Relaxed structures from a DFT study of an adlayer of SiH on Ni-terminated δ-Ni2Si(100) (axes b < a < c)

They can include metastable forms and reference structures, such as a clean host or a free molecule. Learned potentials proposed many of the starting structures, and made any amorphous part.

A slab (HNi48Si25), relaxed in rev-vdW-DF2 with the first 32 atoms held:
74
Lattice="10.2355 0 0 -0.551 10.2207 0 0 0 25" pbc="T T F"
Ni 0.311 1.679 6
Ni 7.85 4.234 6
Ni 5.154 6.789 6
Ni 2.457 9.344 6
Ni 4.737 0.949 6.646
Ni 2.041 3.504 6.646
Ni 9.58 6.059 6.646
Ni 6.883 8.614 6.646
Si 9.008 0.055 6.872
Si 6.311 2.61 6.872
Si 3.615 5.165 6.872
Si 0.918 7.72 6.872
Si 2.542 1.332 7.232
Si -0.155 3.887 7.232
Si 7.384 6.443 7.232
Si 4.687 8.998 7.232
Ni 8.507 2.226 7.459
Ni 5.81 4.782 7.459
Ni 3.114 7.337 7.459
Ni 0.417 9.892 7.459
Ni 6.777 0.401 8.104
Ni 4.081 2.956 8.104
Ni 1.384 5.511 8.104
Ni 8.923 8.067 8.104
Ni 0.762 2.154 8.508
Ni 8.3 4.709 8.508
Ni 5.604 7.264 8.508
Ni 2.907 9.819 8.508
Ni 9.268 0.329 9.154
Ni 6.571 2.884 9.154
Ni 3.874 5.439 9.154
Ni 1.178 7.994 9.154
Si 4.998 1.221 9.327
Si 9.837 6.334 9.327
Si 2.307 3.785 9.38
Si 7.141 8.886 9.469
Si 8.739 2.464 9.79
Si 6.049 5.008 9.779
Si 3.327 7.587 9.779
Si 0.642 10.137 9.79
Ni 2.784 1.586 9.926
Ni 0.086 4.143 9.926
Ni 7.626 6.682 9.974
Ni 4.913 9.252 9.974
Ni 7.216 0.819 10.545
Ni 9.317 8.528 10.545
Ni 4.518 3.427 10.559
Ni 1.83 5.973 10.559
Ni 5.177 6.814 10.881
Ni 0.376 1.747 11.022
Ni 7.861 4.256 11.063
Ni 2.478 9.356 11.063
Ni 4.718 0.995 11.553
Ni 2.021 3.483 11.618
Ni 9.627 6.042 11.553
Ni 6.765 8.49 11.76
Ni 8.514 2.164 12.213
Ni 0.354 9.896 12.213
Si 2.534 1.308 12.261
Si 6.277 2.601 12.256
Si -0.179 3.879 12.261
Ni 5.751 4.82 12.279
Si 7.51 6.321 12.319
Ni 3.154 7.28 12.279
Si 0.911 7.686 12.257
Si 4.559 9.118 12.319
Si 8.338 10.15 12.31
Si 3.491 5.035 12.468
Ni 6.716 0.425 12.906
Ni 4.067 2.895 12.946
Ni 1.324 5.495 12.946
Ni 8.95 8.007 12.906
Si 5.238 6.879 13.242
H 5.444 7.098 14.704

A slab (HNi48Si25), relaxed in rev-vdW-DF2 with the first 32 atoms held:
74
Lattice="10.2355 0 0 -0.551 10.2207 0 0 0 25" pbc="T T F"
Ni 0.311 1.679 6
Ni 7.85 4.234 6
Ni 5.154 6.789 6
Ni 2.457 9.344 6
Ni 4.737 0.949 6.646
Ni 2.041 3.504 6.646
Ni 9.58 6.059 6.646
Ni 6.883 8.614 6.646
Si 9.008 0.055 6.872
Si 6.311 2.61 6.872
Si 3.615 5.165 6.872
Si 0.918 7.72 6.872
Si 2.542 1.332 7.232
Si -0.155 3.887 7.232
Si 7.384 6.443 7.232
Si 4.687 8.998 7.232
Ni 8.507 2.226 7.459
Ni 5.81 4.782 7.459
Ni 3.114 7.337 7.459
Ni 0.417 9.892 7.459
Ni 6.777 0.401 8.104
Ni 4.081 2.956 8.104
Ni 1.384 5.511 8.104
Ni 8.923 8.067 8.104
Ni 0.762 2.154 8.508
Ni 8.3 4.709 8.508
Ni 5.604 7.264 8.508
Ni 2.907 9.819 8.508
Ni 9.268 0.329 9.154
Ni 6.571 2.884 9.154
Ni 3.874 5.439 9.154
Ni 1.178 7.994 9.154
Si 4.997 1.222 9.343
Si 2.306 3.771 9.333
Si 9.834 6.328 9.316
Si 7.135 8.892 9.335
Si 8.732 2.467 9.787
Si 6.037 5.021 9.788
Si 3.347 7.574 9.783
Si 0.642 10.141 9.782
Ni 2.777 1.579 9.93
Ni 0.084 4.135 9.912
Ni 7.619 6.694 9.92
Ni 4.92 9.246 9.93
Ni 7.195 0.853 10.54
Ni 4.509 3.396 10.539
Ni 1.826 5.933 10.564
Ni 9.325 8.534 10.557
Ni 7.889 4.28 11.044
Ni 2.488 9.38 11.043
Ni 0.343 1.715 11.053
Ni 5.182 6.822 11.052
Ni 9.561 6.038 11.545
Ni 4.715 0.927 11.572
Ni 2.025 3.487 11.565
Ni 6.858 8.598 11.567
Si 0.903 7.708 11.939
Ni 8.472 2.211 12.229
Si -0.163 3.859 12.227
Ni 5.79 4.748 12.231
Si 7.353 6.431 12.239
Si 8.926 0 12.253
Si 2.525 1.315 12.257
Si 6.237 2.534 12.28
Si 3.555 5.083 12.258
Ni 3.101 7.303 12.252
Si 4.667 8.983 12.259
Ni 0.381 9.883 12.255
Ni 6.732 0.364 12.903
Ni 4.043 2.912 12.9
Ni 8.86 8.025 12.937
Ni 1.326 5.463 12.97
Si -0.003 6.837 14.133
H 1.135 5.625 14.527

A slab (HNi48Si25), relaxed in rev-vdW-DF2 with the first 32 atoms held:
74
Lattice="10.2355 0 0 -0.551 10.2207 0 0 0 25" pbc="T T F"
Ni 0.311 1.679 6
Ni 7.85 4.234 6
Ni 5.154 6.789 6
Ni 2.457 9.344 6
Ni 4.737 0.949 6.646
Ni 2.041 3.504 6.646
Ni 9.58 6.059 6.646
Ni 6.883 8.614 6.646
Si 9.008 0.055 6.872
Si 6.311 2.61 6.872
Si 3.615 5.165 6.872
Si 0.918 7.72 6.872
Si 2.542 1.332 7.232
Si -0.155 3.887 7.232
Si 7.384 6.443 7.232
Si 4.687 8.998 7.232
Ni 8.507 2.226 7.459
Ni 5.81 4.782 7.459
Ni 3.114 7.337 7.459
Ni 0.417 9.892 7.459
Ni 6.777 0.401 8.104
Ni 4.081 2.956 8.104
Ni 1.384 5.511 8.104
Ni 8.923 8.067 8.104
Ni 0.762 2.154 8.508
Ni 8.3 4.709 8.508
Ni 5.604 7.264 8.508
Ni 2.907 9.819 8.508
Ni 9.268 0.329 9.154
Ni 6.571 2.884 9.154
Ni 3.874 5.439 9.154
Ni 1.178 7.994 9.154
Si 7.119 8.864 9.28
Si 4.982 1.229 9.373
Si 2.303 3.781 9.377
Si 9.846 6.318 9.373
Si 8.752 2.495 9.749
Si 0.672 10.152 9.749
Si 6.054 5.008 9.807
Si 3.327 7.593 9.807
Ni 7.624 6.673 9.938
Ni 4.905 9.25 9.938
Ni 2.788 1.588 9.97
Ni 0.087 4.147 9.97
Ni 7.139 0.947 10.522
Ni 4.496 3.406 10.546
Ni 1.811 5.95 10.546
Ni 9.449 8.457 10.522
Ni 0.371 1.741 10.999
Ni 7.929 4.159 11.12
Ni 5.147 6.782 11.053
Ni 2.378 9.419 11.12
Si 8.965 0.009 11.544
Ni 6.812 8.539 11.497
Ni 4.77 0.9 11.636
Ni 2.035 3.497 11.618
Ni 9.529 6.09 11.636
Ni 5.813 4.714 12.224
Ni 3.046 7.336 12.224
Si 2.539 1.321 12.315
Si 6.338 2.478 12.338
Si -0.165 3.884 12.314
Si 3.57 5.117 12.297
Si 7.355 6.43 12.278
Si 0.785 7.739 12.338
Si 4.677 8.968 12.278
Ni 8.607 2.078 12.458
Ni 0.264 9.983 12.458
Ni 6.973 0.246 12.938
Ni 4.093 2.919 12.899
Ni 1.347 5.521 12.899
Ni 8.758 8.253 12.938
Si 9.119 0.171 13.935
H 9.484 0.556 15.345

A slab (HNi48Si25), relaxed in rev-vdW-DF2 with the first 32 atoms held:
74
Lattice="10.2355 0 0 -0.551 10.2207 0 0 0 25" pbc="T T F"
Ni 0.311 1.679 6
Ni 7.85 4.234 6
Ni 5.154 6.789 6
Ni 2.457 9.344 6
Ni 4.737 0.949 6.646
Ni 2.041 3.504 6.646
Ni 9.58 6.059 6.646
Ni 6.883 8.614 6.646
Si 9.008 0.055 6.872
Si 6.311 2.61 6.872
Si 3.615 5.165 6.872
Si 0.918 7.72 6.872
Si 2.542 1.332 7.232
Si -0.155 3.887 7.232
Si 7.384 6.443 7.232
Si 4.687 8.998 7.232
Ni 8.507 2.226 7.459
Ni 5.81 4.782 7.459
Ni 3.114 7.337 7.459
Ni 0.417 9.892 7.459
Ni 6.777 0.401 8.104
Ni 4.081 2.956 8.104
Ni 1.384 5.511 8.104
Ni 8.923 8.067 8.104
Ni 0.762 2.154 8.508
Ni 8.3 4.709 8.508
Ni 5.604 7.264 8.508
Ni 2.907 9.819 8.508
Ni 9.268 0.329 9.154
Ni 6.571 2.884 9.154
Ni 3.874 5.439 9.154
Ni 1.178 7.994 9.154
Si 4.992 1.218 9.316
Si 2.293 3.782 9.335
Si 9.839 6.333 9.343
Si 7.148 8.882 9.333
Si 8.74 2.464 9.783
Si 6.036 5.031 9.782
Si 3.339 7.577 9.787
Si 0.644 10.131 9.788
Ni 2.776 1.583 9.92
Ni 0.078 4.136 9.93
Ni 7.62 6.69 9.93
Ni 4.926 9.245 9.912
Ni 1.802 5.964 10.54
Ni 9.351 8.507 10.539
Ni 7.219 0.822 10.564
Ni 4.482 3.424 10.557
Ni 7.882 4.269 11.043
Ni 2.496 9.39 11.045
Ni 0.339 1.711 11.052
Ni 5.185 6.825 11.053
Ni 4.718 0.927 11.545
Ni 2.015 3.487 11.567
Ni 9.557 6.037 11.573
Ni 6.867 8.597 11.564
Si 6.296 2.597 11.938
Si 2.51 1.32 12.239
Ni 3.079 7.32 12.229
Si 4.679 8.97 12.226
Ni 0.397 9.858 12.232
Ni 8.494 2.193 12.253
Si -0.175 3.872 12.259
Ni 5.774 4.772 12.255
Si 3.532 5.108 12.252
Si 7.367 6.425 12.257
Si 0.844 7.644 12.28
Si 8.397 10.194 12.258
Ni 4.017 2.911 12.937
Ni 1.339 5.473 12.903
Ni 8.885 8.022 12.9
Ni 6.718 0.353 12.969
Si 5.399 1.734 14.135
H 6.509 0.499 14.526

A slab (H4Ni48Si28), relaxed in rev-vdW-DF2 with the first 32 atoms held:
80
Lattice="10.2355 0 0 -0.551 10.2207 0 0 0 25" pbc="T T F"
Ni 0.311 1.679 6
Ni 7.85 4.234 6
Ni 5.154 6.789 6
Ni 2.457 9.344 6
Ni 4.737 0.949 6.646
Ni 2.041 3.504 6.646
Ni 9.58 6.059 6.646
Ni 6.883 8.614 6.646
Si 9.008 0.055 6.872
Si 6.311 2.61 6.872
Si 3.615 5.165 6.872
Si 0.918 7.72 6.872
Si 2.542 1.332 7.232
Si -0.155 3.887 7.232
Si 7.384 6.443 7.232
Si 4.687 8.998 7.232
Ni 8.507 2.226 7.459
Ni 5.81 4.782 7.459
Ni 3.114 7.337 7.459
Ni 0.417 9.892 7.459
Ni 6.777 0.401 8.104
Ni 4.081 2.956 8.104
Ni 1.384 5.511 8.104
Ni 8.923 8.067 8.104
Ni 0.762 2.154 8.508
Ni 8.3 4.709 8.508
Ni 5.604 7.264 8.508
Ni 2.907 9.819 8.508
Ni 9.268 0.329 9.154
Ni 6.571 2.884 9.154
Ni 3.874 5.439 9.154
Ni 1.178 7.994 9.154
Si 4.984 1.21 9.305
Si 2.286 3.787 9.358
Si 9.842 6.329 9.358
Si 7.151 8.874 9.443
Si 6.076 5.037 9.714
Si 8.759 2.484 9.757
Si 3.347 7.596 9.775
Si 0.652 10.143 9.793
Ni 2.781 1.595 9.941
Ni 0.089 4.143 9.972
Ni 7.636 6.695 9.994
Ni 4.929 9.254 9.972
Ni 9.347 8.515 10.543
Ni 7.288 0.801 10.559
Ni 4.479 3.528 10.569
Ni 1.838 6.005 10.566
Ni 5.176 6.726 10.926
Ni 7.858 4.275 11.016
Ni 0.284 1.715 11.061
Ni 2.496 9.354 11.073
Ni 4.698 1 11.547
Ni 2.011 3.469 11.601
Ni 9.631 6.025 11.597
Si 6.314 2.635 11.738
Ni 6.772 8.512 11.747
Ni 0.394 9.872 12.229
Si 8.387 10.188 12.228
Si 2.492 1.337 12.273
Si -0.174 3.854 12.337
Si 3.508 5.073 12.278
Si 7.52 6.332 12.327
Ni 3.176 7.309 12.328
Si 0.916 7.66 12.306
Si 4.595 9.117 12.289
Ni 8.465 2.212 12.413
Ni 5.802 4.797 12.507
Ni 1.368 5.475 12.946
Ni 8.945 8.035 12.904
Ni 6.726 0.451 12.971
Ni 4.072 2.926 12.983
Si 5.276 6.934 13.284
Si 5.007 1.258 14.161
Si 7.425 2.09 14.464
Si 5.678 3.674 14.501
H 5.495 7.219 14.735
H 4.289 0.494 15.234
H 8.072 1.718 15.768
H 5.281 4.315 15.799

A slab (H4Ni48Si28), relaxed in rev-vdW-DF2 with the first 32 atoms held:
80
Lattice="10.2355 0 0 -0.551 10.2207 0 0 0 25" pbc="T T F"
Ni 0.311 1.679 6
Ni 7.85 4.234 6
Ni 5.154 6.789 6
Ni 2.457 9.344 6
Ni 4.737 0.949 6.646
Ni 2.041 3.504 6.646
Ni 9.58 6.059 6.646
Ni 6.883 8.614 6.646
Si 9.008 0.055 6.872
Si 6.311 2.61 6.872
Si 3.615 5.165 6.872
Si 0.918 7.72 6.872
Si 2.542 1.332 7.232
Si -0.155 3.887 7.232
Si 7.384 6.443 7.232
Si 4.687 8.998 7.232
Ni 8.507 2.226 7.459
Ni 5.81 4.782 7.459
Ni 3.114 7.337 7.459
Ni 0.417 9.892 7.459
Ni 6.777 0.401 8.104
Ni 4.081 2.956 8.104
Ni 1.384 5.511 8.104
Ni 8.923 8.067 8.104
Ni 0.762 2.154 8.508
Ni 8.3 4.709 8.508
Ni 5.604 7.264 8.508
Ni 2.907 9.819 8.508
Ni 9.268 0.329 9.154
Ni 6.571 2.884 9.154
Ni 3.874 5.439 9.154
Ni 1.178 7.994 9.154
Si 4.978 1.204 9.296
Si 9.82 6.315 9.296
Si 2.297 3.765 9.351
Si 7.139 8.876 9.351
Si 8.768 2.478 9.747
Si 3.375 7.588 9.747
Si 6.05 5.065 9.755
Si 0.657 10.175 9.755
Ni 0.099 4.135 9.949
Ni 4.942 9.245 9.949
Ni 2.781 1.589 9.974
Ni 7.623 6.699 9.974
Ni 7.311 0.803 10.582
Ni 4.464 3.509 10.552
Ni 1.917 5.913 10.582
Ni 9.307 8.619 10.552
Ni 7.875 4.235 11.02
Ni 2.481 9.346 11.02
Ni 0.271 1.68 11.104
Ni 5.114 6.791 11.103
Ni 4.699 0.867 11.527
Ni 9.541 5.977 11.527
Ni 2.07 3.495 11.631
Ni 6.913 8.605 11.631
Si 6.25 2.539 11.661
Si 0.857 7.649 11.661
Si 2.523 1.373 12.315
Si -0.111 3.81 12.271
Ni 5.856 4.752 12.341
Si 3.581 5.104 12.28
Si 7.365 6.483 12.315
Si 4.732 8.92 12.271
Ni 0.463 9.862 12.342
Si 8.424 10.214 12.28
Ni 8.442 2.248 12.441
Ni 3.049 7.359 12.44
Ni 4.226 2.842 12.936
Ni 9.068 7.952 12.936
Ni 6.711 0.414 12.966
Ni 1.317 5.525 12.966
Si 7.641 4.036 13.596
Si 2.249 9.146 13.596
Si 6.081 2.265 14.166
Si 0.688 7.376 14.166
H 6.584 0.659 14.536
H 1.191 5.77 14.535
H 8.361 4.819 14.652
H 2.969 9.929 14.651

A slab (H4Ni48Si28), relaxed in rev-vdW-DF2 with the first 32 atoms held:
80
Lattice="10.2355 0 0 -0.551 10.2207 0 0 0 25" pbc="T T F"
Ni 0.311 1.679 6
Ni 7.85 4.234 6
Ni 5.154 6.789 6
Ni 2.457 9.344 6
Ni 4.737 0.949 6.646
Ni 2.041 3.504 6.646
Ni 9.58 6.059 6.646
Ni 6.883 8.614 6.646
Si 9.008 0.055 6.872
Si 6.311 2.61 6.872
Si 3.615 5.165 6.872
Si 0.918 7.72 6.872
Si 2.542 1.332 7.232
Si -0.155 3.887 7.232
Si 7.384 6.443 7.232
Si 4.687 8.998 7.232
Ni 8.507 2.226 7.459
Ni 5.81 4.782 7.459
Ni 3.114 7.337 7.459
Ni 0.417 9.892 7.459
Ni 6.777 0.401 8.104
Ni 4.081 2.956 8.104
Ni 1.384 5.511 8.104
Ni 8.923 8.067 8.104
Ni 0.762 2.154 8.508
Ni 8.3 4.709 8.508
Ni 5.604 7.264 8.508
Ni 2.907 9.819 8.508
Ni 9.268 0.329 9.154
Ni 6.571 2.884 9.154
Ni 3.874 5.439 9.154
Ni 1.178 7.994 9.154
Si 4.996 1.214 9.308
Si 2.289 3.765 9.335
Si 9.832 6.334 9.337
Si 7.147 8.886 9.332
Si 6.07 5.035 9.723
Si 8.735 2.48 9.794
Si 3.355 7.598 9.76
Si 0.645 10.131 9.789
Ni 2.782 1.577 9.935
Ni 0.084 4.141 9.948
Ni 7.626 6.691 9.935
Ni 4.931 9.246 9.93
Ni 4.587 3.411 10.535
Ni 1.766 6.053 10.548
Ni 7.213 0.846 10.555
Ni 9.345 8.512 10.581
Ni 5.192 6.753 11.019
Ni 0.326 1.694 11.06
Ni 7.765 4.244 11.11
Ni 2.478 9.336 11.062
Ni 4.737 0.967 11.532
Ni 2 3.427 11.58
Ni 9.563 6.039 11.572
Ni 6.825 8.561 11.56
Si 3.542 5.113 11.762
Si 8.953 0.001 12.121
Si 4.606 9.06 12.23
Si 2.55 1.263 12.267
Ni 8.486 2.194 12.288
Si 6.266 2.57 12.255
Si 10.019 3.887 12.266
Si 7.377 6.38 12.252
Si 0.861 7.635 12.269
Ni 0.39 9.852 12.279
Ni 3.144 7.306 12.367
Ni 5.721 4.811 12.552
Ni 6.729 0.358 12.935
Ni 4.05 2.903 12.913
Ni 1.39 5.399 12.912
Ni 8.848 8.002 12.981
Si 4.727 6.547 13.757
Si 7 8.849 14.04
Si 2.303 3.759 14.144
H 5.908 7.571 14.469
H 8.491 8.259 14.531
Si 4.579 4.348 14.613
H 1.588 2.842 15.095
H 5.336 4.001 15.857

A slab (H6Ni48Si30), relaxed in rev-vdW-DF2 with the first 32 atoms held:
84
Lattice="10.2355 0 0 -0.551 10.2207 0 0 0 25" pbc="T T F"
Ni 0.311 1.679 6
Ni 7.85 4.234 6
Ni 5.154 6.789 6
Ni 2.457 9.344 6
Ni 4.737 0.949 6.646
Ni 2.041 3.504 6.646
Ni 9.58 6.059 6.646
Ni 6.883 8.614 6.646
Si 9.008 0.055 6.872
Si 6.311 2.61 6.872
Si 3.615 5.165 6.872
Si 0.918 7.72 6.872
Si 2.542 1.332 7.232
Si -0.155 3.887 7.232
Si 7.384 6.443 7.232
Si 4.687 8.998 7.232
Ni 8.507 2.226 7.459
Ni 5.81 4.782 7.459
Ni 3.114 7.337 7.459
Ni 0.417 9.892 7.459
Ni 6.777 0.401 8.104
Ni 4.081 2.956 8.104
Ni 1.384 5.511 8.104
Ni 8.923 8.067 8.104
Ni 0.762 2.154 8.508
Ni 8.3 4.709 8.508
Ni 5.604 7.264 8.508
Ni 2.907 9.819 8.508
Ni 9.268 0.329 9.154
Ni 6.571 2.884 9.154
Ni 3.874 5.439 9.154
Ni 1.178 7.994 9.154
Si 4.982 1.217 9.331
Si 9.838 6.317 9.31
Si 7.126 8.878 9.333
Si 2.295 3.764 9.372
Si 8.747 2.509 9.749
Si 6.07 5.059 9.715
Si 3.366 7.619 9.725
Si 0.69 10.14 9.746
Ni 7.638 6.703 9.94
Ni 2.782 1.584 9.994
Ni 0.095 4.136 9.98
Ni 4.922 9.257 9.971
Ni 7.151 0.933 10.532
Ni 4.615 3.4 10.566
Ni 1.805 6.072 10.571
Ni 9.452 8.481 10.571
Ni 0.338 1.667 11.017
Ni 7.757 4.237 11.09
Ni 5.136 6.777 11.075
Ni 2.415 9.245 11.147
Ni 4.712 0.959 11.592
Ni 1.966 3.422 11.64
Ni 9.613 6.034 11.558
Ni 6.822 8.531 11.585
Si 8.374 10.191 11.649
Si 3.555 5.099 11.685
Si 6.257 2.559 12.219
Si 7.446 6.329 12.222
Si 2.546 1.227 12.318
Ni 8.511 2.186 12.27
Si 9.984 3.911 12.302
Si 0.879 7.659 12.252
Si 4.603 9.056 12.285
Ni 0.322 9.9 12.437
Ni 5.753 4.802 12.568
Ni 3.152 7.275 12.588
Ni 6.793 0.325 12.92
Ni 4.025 2.929 12.979
Ni 1.371 5.449 12.985
Ni 8.873 7.979 12.954
Si 9.989 1.218 13.661
Si 5.051 6.659 13.652
Si 7.866 9.615 14.145
Si 2.321 3.785 14.179
H 8.551 8.108 14.511
Si 4.655 4.412 14.589
Si 2.826 6.145 14.598
H 5.84 7.479 14.62
H 0.321 1.945 14.839
H 1.805 3.222 15.462
H 5.265 4.181 15.935
H 2.568 6.737 15.947

A slab (H6Ni48Si30), relaxed in rev-vdW-DF2 with the first 32 atoms held:
84
Lattice="10.2355 0 0 -0.551 10.2207 0 0 0 25" pbc="T T F"
Ni 0.311 1.679 6
Ni 7.85 4.234 6
Ni 5.154 6.789 6
Ni 2.457 9.344 6
Ni 4.737 0.949 6.646
Ni 2.041 3.504 6.646
Ni 9.58 6.059 6.646
Ni 6.883 8.614 6.646
Si 9.008 0.055 6.872
Si 6.311 2.61 6.872
Si 3.615 5.165 6.872
Si 0.918 7.72 6.872
Si 2.542 1.332 7.232
Si -0.155 3.887 7.232
Si 7.384 6.443 7.232
Si 4.687 8.998 7.232
Ni 8.507 2.226 7.459
Ni 5.81 4.782 7.459
Ni 3.114 7.337 7.459
Ni 0.417 9.892 7.459
Ni 6.777 0.401 8.104
Ni 4.081 2.956 8.104
Ni 1.384 5.511 8.104
Ni 8.923 8.067 8.104
Ni 0.762 2.154 8.508
Ni 8.3 4.709 8.508
Ni 5.604 7.264 8.508
Ni 2.907 9.819 8.508
Ni 9.268 0.329 9.154
Ni 6.571 2.884 9.154
Ni 3.874 5.439 9.154
Ni 1.178 7.994 9.154
Si 4.984 1.211 9.33
Si 9.829 6.319 9.33
Si 2.287 3.764 9.363
Si 7.122 8.867 9.36
Si 8.742 2.514 9.747
Si 6.078 5.047 9.731
Si 3.364 7.618 9.731
Si 0.691 10.143 9.747
Ni 2.794 1.587 9.985
Ni 0.086 4.153 9.985
Ni 7.623 6.689 9.992
Ni 4.921 9.249 9.992
Ni 7.136 0.939 10.536
Ni 9.441 8.454 10.536
Ni 4.622 3.395 10.561
Ni 1.793 6.075 10.561
Ni 0.34 1.709 10.969
Ni 5.13 6.764 11.085
Ni 7.769 4.173 11.151
Ni 2.4 9.259 11.151
Si 8.388 10.203 11.533
Ni 4.736 0.955 11.593
Ni 1.959 3.418 11.627
Ni 9.586 6.058 11.593
Ni 6.8 8.527 11.642
Si 3.546 5.092 11.671
Si 2.545 1.222 12.304
Si 6.289 2.544 12.252
Si 9.971 3.884 12.304
Si 7.457 6.347 12.316
Si 0.854 7.694 12.252
Si 4.588 9.066 12.316
Ni 8.565 2.08 12.386
Ni 0.268 9.942 12.386
Ni 5.756 4.785 12.581
Ni 3.12 7.283 12.581
Ni 6.823 0.337 12.979
Ni 4.025 2.913 12.952
Ni 1.344 5.453 12.952
Ni 8.857 8.109 12.98
Si 4.95 6.574 13.639
Si 9.413 0.48 13.913
Si 2.233 3.707 14.084
Si 7.212 8.961 14.206
Si 4.574 4.346 14.594
Si 2.746 6.079 14.594
H 5.719 7.384 14.634
H 9.929 1.024 15.221
H 1.567 3.004 15.224
H 6.895 8.629 15.637
H 5.178 4.137 15.945
H 2.504 6.671 15.945

A slab (H6Ni48Si30), relaxed in rev-vdW-DF2 with the first 32 atoms held:
84
Lattice="10.2355 0 0 -0.551 10.2207 0 0 0 25" pbc="T T F"
Ni 0.311 1.679 6
Ni 7.85 4.234 6
Ni 5.154 6.789 6
Ni 2.457 9.344 6
Ni 4.737 0.949 6.646
Ni 2.041 3.504 6.646
Ni 9.58 6.059 6.646
Ni 6.883 8.614 6.646
Si 9.008 0.055 6.872
Si 6.311 2.61 6.872
Si 3.615 5.165 6.872
Si 0.918 7.72 6.872
Si 2.542 1.332 7.232
Si -0.155 3.887 7.232
Si 7.384 6.443 7.232
Si 4.687 8.998 7.232
Ni 8.507 2.226 7.459
Ni 5.81 4.782 7.459
Ni 3.114 7.337 7.459
Ni 0.417 9.892 7.459
Ni 6.777 0.401 8.104
Ni 4.081 2.956 8.104
Ni 1.384 5.511 8.104
Ni 8.923 8.067 8.104
Ni 0.762 2.154 8.508
Ni 8.3 4.709 8.508
Ni 5.604 7.264 8.508
Ni 2.907 9.819 8.508
Ni 9.268 0.329 9.154
Ni 6.571 2.884 9.154
Ni 3.874 5.439 9.154
Ni 1.178 7.994 9.154
Si 4.985 1.214 9.327
Si 9.82 6.305 9.28
Si 2.295 3.77 9.356
Si 7.134 8.884 9.427
Si 6.065 5.059 9.726
Si 3.373 7.618 9.718
Si 0.665 10.168 9.749
Si 8.774 2.476 9.777
Ni 2.786 1.605 9.977
Ni 0.1 4.129 9.974
Ni 7.629 6.707 9.988
Ni 4.943 9.264 9.996
Ni 7.288 0.818 10.569
Ni 4.491 3.532 10.578
Ni 1.94 5.934 10.574
Ni 9.284 8.602 10.577
Ni 7.836 4.273 11.021
Ni 5.08 6.742 10.976
Ni 2.525 9.388 11.014
Ni 0.308 1.597 11.134
Ni 9.601 5.982 11.528
Ni 4.705 1.004 11.581
Ni 2.024 3.501 11.632
Si 0.936 7.711 11.588
Si 6.315 2.65 11.769
Ni 6.819 8.523 11.77
Si 2.493 1.349 12.318
Si -0.134 3.822 12.338
Si 3.519 5.125 12.279
Si 7.496 6.375 12.311
Si 4.612 9.114 12.306
Si 8.447 10.196 12.25
Ni 8.48 2.217 12.421
Ni 0.501 9.771 12.448
Ni 5.798 4.835 12.536
Ni 3.066 7.4 12.508
Ni 6.754 0.458 12.985
Ni 4.092 2.957 12.997
Ni 1.348 5.572 13.012
Ni 9.063 8.001 13.005
Si 5.25 6.961 13.332
Si 9.615 6.046 13.984
Si 1.043 7.789 14.035
Si 5.012 1.26 14.156
Si 7.437 2.096 14.476
Si 5.694 3.679 14.523
H 5.556 7.248 14.767
H 8.867 5.269 15.025
H 4.285 0.489 15.218
H 1.547 8.336 15.339
H 8.101 1.729 15.773
H 5.297 4.313 15.825

A slab (H8Ni48Si32), relaxed in rev-vdW-DF2 with the first 32 atoms held:
88
Lattice="10.2355 0 0 -0.551 10.2207 0 0 0 25" pbc="T T F"
Ni 0.311 1.679 6
Ni 7.85 4.234 6
Ni 5.154 6.789 6
Ni 2.457 9.344 6
Ni 4.737 0.949 6.646
Ni 2.041 3.504 6.646
Ni 9.58 6.059 6.646
Ni 6.883 8.614 6.646
Si 9.008 0.055 6.872
Si 6.311 2.61 6.872
Si 3.615 5.165 6.872
Si 0.918 7.72 6.872
Si 2.542 1.332 7.232
Si -0.155 3.887 7.232
Si 7.384 6.443 7.232
Si 4.687 8.998 7.232
Ni 8.507 2.226 7.459
Ni 5.81 4.782 7.459
Ni 3.114 7.337 7.459
Ni 0.417 9.892 7.459
Ni 6.777 0.401 8.104
Ni 4.081 2.956 8.104
Ni 1.384 5.511 8.104
Ni 8.923 8.067 8.104
Ni 0.762 2.154 8.508
Ni 8.3 4.709 8.508
Ni 5.604 7.264 8.508
Ni 2.907 9.819 8.508
Ni 9.268 0.329 9.154
Ni 6.571 2.884 9.154
Ni 3.874 5.439 9.154
Ni 1.178 7.994 9.154
Si 4.984 1.214 9.34
Si 2.292 3.77 9.323
Si 9.831 6.32 9.34
Si 7.138 8.883 9.416
Si 6.084 5.059 9.703
Si 3.376 7.625 9.703
Si 8.766 2.493 9.751
Si 0.669 10.165 9.75
Ni 2.785 1.607 9.973
Ni 0.107 4.145 9.973
Ni 7.643 6.712 9.992
Ni 4.942 9.271 9.992
Ni 7.279 0.823 10.571
Ni 4.514 3.492 10.583
Ni 1.896 5.973 10.583
Ni 9.317 8.591 10.571
Ni 7.856 4.282 11.024
Ni 5.112 6.746 10.956
Ni 2.505 9.352 11.024
Ni 0.256 1.62 11.088
Ni 4.69 1.02 11.628
Ni 1.991 3.452 11.623
Ni 9.653 6.016 11.628
Si 6.346 2.649 11.735
Si 0.956 7.757 11.736
Ni 6.791 8.517 11.748
Si 3.583 5.131 11.987
Si 8.394 10.209 12.197
Si 2.474 1.265 12.286
Si 10.017 3.816 12.285
Si 7.505 6.352 12.289
Si 4.591 9.114 12.289
Ni 8.458 2.208 12.475
Ni 5.794 4.835 12.545
Ni 3.168 7.323 12.545
Ni 0.402 9.842 12.476
Ni 6.748 0.427 12.993
Ni 8.95 8.038 12.993
Ni 4.026 2.975 13.051
Ni 1.406 5.458 13.051
Si 5.331 6.976 13.338
Si 2.129 3.597 13.998
Si 4.999 1.236 14.132
Si 9.852 6.336 14.132
Si 7.377 2.082 14.502
Si 5.653 3.709 14.525
Si 2.052 7.123 14.525
Si 0.333 8.755 14.502
H 5.639 7.301 14.766
H 1.405 2.836 15.08
H 4.23 0.526 15.207
H 9.185 5.529 15.208
H 7.959 1.728 15.843
H -0.05 9.317 15.844
H 5.245 4.277 15.855
H 2.641 6.745 15.855
